Relaxed structures: P63/mmc AuSn(10-11) on Fm-3m Pt(110)

2 cells of AuSn(10-11) on 5 of Pt(110), with [11-2-3] along [1-11]; the film is strained by −1.3% and −4.9% in the plane and +4.6% along its normal. The learned potential PET-MAD placed the film on the substrate, for up to three pairs of terminations. DFT then relaxed up to 6 Å on each side of the interface, with the rest of the substrate held and the rest of the film rigid, and the same atoms of each slab alone.

The interface (16 Au, 45 Pt and 16 Sn atoms), relaxed in r2SCAN+rVV10:
77
Lattice="-5.5655 3.9354 0 -2.7828 -7.8708 0 0 0 38.4" pbc="T T F"
Pt -8.338 -3.934 7.172
Pt -5.555 -3.934 7.172
Pt -2.772 -3.934 7.172
Pt -5.555 0.002 7.172
Pt -2.772 0.002 7.172
Pt -4.167 -5.902 8.351
Pt -6.95 -1.966 8.351
Pt -4.167 -1.966 8.351
Pt -1.384 -1.966 8.351
Pt -4.167 1.969 8.351
Pt -8.345 -3.933 9.85
Pt -5.562 -3.933 9.85
Pt -2.779 -3.933 9.85
Pt -5.562 0.002 9.85
Pt -2.779 0.002 9.85
Pt -4.172 -5.902 11.235
Pt -6.955 -1.967 11.235
Pt -4.172 -1.967 11.235
Pt -1.389 -1.967 11.235
Pt -4.172 1.968 11.235
Pt -5.566 -3.935 12.6
Pt -2.783 -3.935 12.6
Pt -5.566 0 12.6
Pt -2.783 0 12.6
Pt 0 0 12.6
Pt -4.175 -5.89 13.995
Pt -6.96 -1.971 14.016
Pt -4.184 -1.975 14.009
Pt -1.392 -1.976 13.989
Pt -4.184 1.976 13.995
Pt -2.794 0.002 15.341
Pt -2.784 -7.858 15.396
Pt -5.573 -3.929 15.408
Pt -2.787 -3.936 15.384
Pt -5.582 -0.021 15.402
Pt -1.419 -1.941 16.733
Pt -4.184 1.968 16.73
Pt -4.143 -5.912 16.757
Pt -4.215 -1.965 16.809
Pt -6.952 -1.991 16.864
Pt -2.78 -3.875 18.211
Pt -2.794 0.056 18.166
Pt -5.58 -4.104 18.308
Pt -5.598 0.096 18.274
Pt -5.532 3.874 18.323
Sn -3.728 -5.876 19.602
Sn -4.8 -1.989 19.598
Sn -1.605 -1.831 19.568
Sn -4.115 1.822 19.72
Au -7.018 -0.485 20.734
Au -6.998 -3.46 20.821
Au -3.186 -2.287 21.764
Au -2.375 1.495 21.825
Au -5.771 -1.896 22.872
Sn -2.845 -7.029 23.156
Sn -1.207 -3.296 23.3
Au -4.445 2.218 23.467
Sn -3.518 -0.374 23.748
Sn -4.794 -4.247 23.76
Au -2.45 -5.017 25.031
Au -1.059 -1.081 25.031
Sn -5.652 -1.729 26.345
Sn -4.26 2.207 26.345
Au -4.614 -4.297 26.634
Au -3.222 -0.361 26.634
Sn -3.544 -6.864 26.954
Sn -2.153 -2.929 26.954
Au -6.755 -3.555 28.317
Au -5.363 0.38 28.317
Sn -4.382 -4.335 29.502
Sn -2.991 -0.399 29.502
Au -3.386 -6.894 29.911
Au -1.994 -2.959 29.911
Sn -6.695 -1.526 30.443
Sn -5.303 2.409 30.443
Au -4.286 -2.165 31.195
Au -2.895 1.771 31.195

The strained slab of P63/mmc AuSn(10-11) alone (16 Au and 16 Sn atoms), relaxed in r2SCAN+rVV10:
32
Lattice="-5.5655 3.9354 0 -2.7828 -7.8708 0 0 0 25.6" pbc="T T F"
Sn -3.833 -4.629 7.141
Sn -2.441 -0.694 7.141
Au -2.722 -7.285 7.591
Au -1.331 -3.35 7.591
Sn -6.003 -1.937 7.689
Sn -4.612 1.999 7.69
Au -3.643 -2.467 8.992
Au -2.252 1.469 8.992
Sn -2.735 -7.091 10.398
Sn -1.343 -3.155 10.398
Au -5.873 -1.771 10.62
Au -4.481 2.164 10.62
Sn -4.792 -4.314 10.877
Sn -3.4 -0.378 10.877
Au -2.457 -4.989 12.293
Au -1.065 -1.054 12.293
Sn -5.659 -1.701 13.607
Sn -4.267 2.235 13.607
Au -4.62 -4.269 13.897
Au -3.229 -0.333 13.897
Sn -3.551 -6.836 14.216
Sn -2.16 -2.901 14.216
Au -6.762 -3.527 15.579
Au -5.37 0.408 15.579
Sn -4.389 -4.307 16.765
Sn -2.998 -0.371 16.765
Au -3.393 -6.866 17.173
Au -2.001 -2.931 17.173
Sn -6.702 -1.498 17.706
Sn -5.31 2.437 17.706
Au -4.293 -2.137 18.457
Au -2.901 1.798 18.457

The interface (16 Au, 45 Pt and 16 Sn atoms), relaxed in r2SCAN+rVV10:
77
Lattice="-5.5655 3.9354 0 -2.7828 -7.8708 0 0 0 38.4" pbc="T T F"
Pt -8.338 -3.934 7.403
Pt -5.555 -3.934 7.403
Pt -2.772 -3.934 7.403
Pt -5.555 0.002 7.403
Pt -2.772 0.002 7.403
Pt -4.167 -5.902 8.582
Pt -6.95 -1.966 8.582
Pt -4.167 -1.966 8.582
Pt -1.384 -1.966 8.582
Pt -4.167 1.969 8.582
Pt -8.345 -3.933 10.081
Pt -5.562 -3.933 10.081
Pt -2.779 -3.933 10.081
Pt -5.562 0.002 10.081
Pt -2.779 0.002 10.081
Pt -4.172 -5.902 11.466
Pt -6.955 -1.967 11.466
Pt -4.172 -1.967 11.466
Pt -1.389 -1.967 11.466
Pt -4.172 1.968 11.466
Pt -5.566 -3.935 12.831
Pt -2.783 -3.935 12.831
Pt -5.566 0 12.831
Pt -2.783 0 12.831
Pt 0 0 12.831
Pt -4.173 -5.901 14.216
Pt -6.951 -1.966 14.245
Pt -4.176 -1.976 14.237
Pt -1.39 -1.98 14.217
Pt -4.178 1.973 14.235
Pt -2.788 -3.956 15.614
Pt -8.339 -3.93 15.616
Pt -5.568 -3.935 15.621
Pt -5.568 0.002 15.628
Pt -2.782 -0.014 15.578
Pt -4.156 -5.929 16.976
Pt -4.21 -1.967 17.003
Pt -1.418 -1.979 16.964
Pt -4.163 1.965 16.991
Pt -6.946 -1.964 17.081
Pt -5.567 -3.94 18.42
Pt -2.783 -0.024 18.398
Pt -2.767 -3.973 18.475
Pt -5.607 0.067 18.483
Pt -5.534 3.906 18.469
Sn -3.959 -5.937 19.749
Au -4.292 -1.959 19.837
Sn -1.468 -1.957 19.765
Au -4.008 1.974 19.896
Au -6.938 -0.747 20.938
Sn -5.697 -3.7 21.324
Au -0.052 -0.076 21.452
Sn -4.405 0.035 21.638
Au -2.223 -1.564 22.405
Au -3.615 -5.285 22.471
Sn -6.706 -1.498 23.786
Sn -5.345 2.422 23.872
Au -5.625 -4.101 24.188
Au -4.169 -0.197 24.333
Sn -3.257 -2.828 24.591
Sn -1.861 1.187 24.608
Au -7.802 -3.436 25.834
Au -6.411 0.5 25.834
Sn -5.451 -4.074 27.196
Sn -4.06 -0.139 27.196
Au -4.399 -6.639 27.489
Au -3.007 -2.703 27.489
Sn -1.981 -5.265 27.722
Sn -0.589 -1.33 27.722
Au -5.218 -1.966 29.083
Au -3.826 1.97 29.083
Sn -4.272 -6.438 30.49
Sn -2.881 -2.502 30.49
Au -1.967 -5.031 30.568
Au -0.576 -1.095 30.568
Sn -6.411 -3.743 30.986
Sn -5.019 0.193 30.986

The strained slab of P63/mmc AuSn(10-11) alone (16 Au and 16 Sn atoms), relaxed in r2SCAN+rVV10:
32
Lattice="-5.5655 3.9354 0 -2.7828 -7.8708 0 0 0 25.6" pbc="T T F"
Sn -3.842 -5.149 6.969
Sn -6.195 1.955 7.813
Au -3.365 1.591 8.036
Au -3.149 -2.98 8.51
Au -3.418 -7.256 8.71
Au -7.006 -1.282 8.685
Sn -4.451 -0.612 9.043
Sn -5.903 -3.767 9.051
Au -1.968 -1.194 10.339
Au -3.591 -5.024 10.48
Sn -6.742 -1.59 11.635
Sn -5.253 2.263 11.609
Au -5.712 -4.143 11.907
Au -4.268 -0.28 11.872
Sn -1.864 1.033 12.243
Sn -3.27 -2.825 12.305
Au -7.822 -3.514 13.547
Au -6.43 0.422 13.547
Sn -5.471 -4.152 14.909
Sn -4.079 -0.217 14.909
Au -3.027 -2.781 15.202
Au -1.635 1.154 15.202
Sn -2 -5.343 15.435
Sn -0.609 -1.408 15.435
Au -5.237 -2.044 16.797
Au -3.846 1.892 16.797
Sn -4.291 -6.516 18.203
Sn -2.9 -2.58 18.203
Au -1.986 -5.109 18.281
Au -0.595 -1.173 18.281
Sn -6.43 -3.821 18.7
Sn -5.039 0.115 18.7
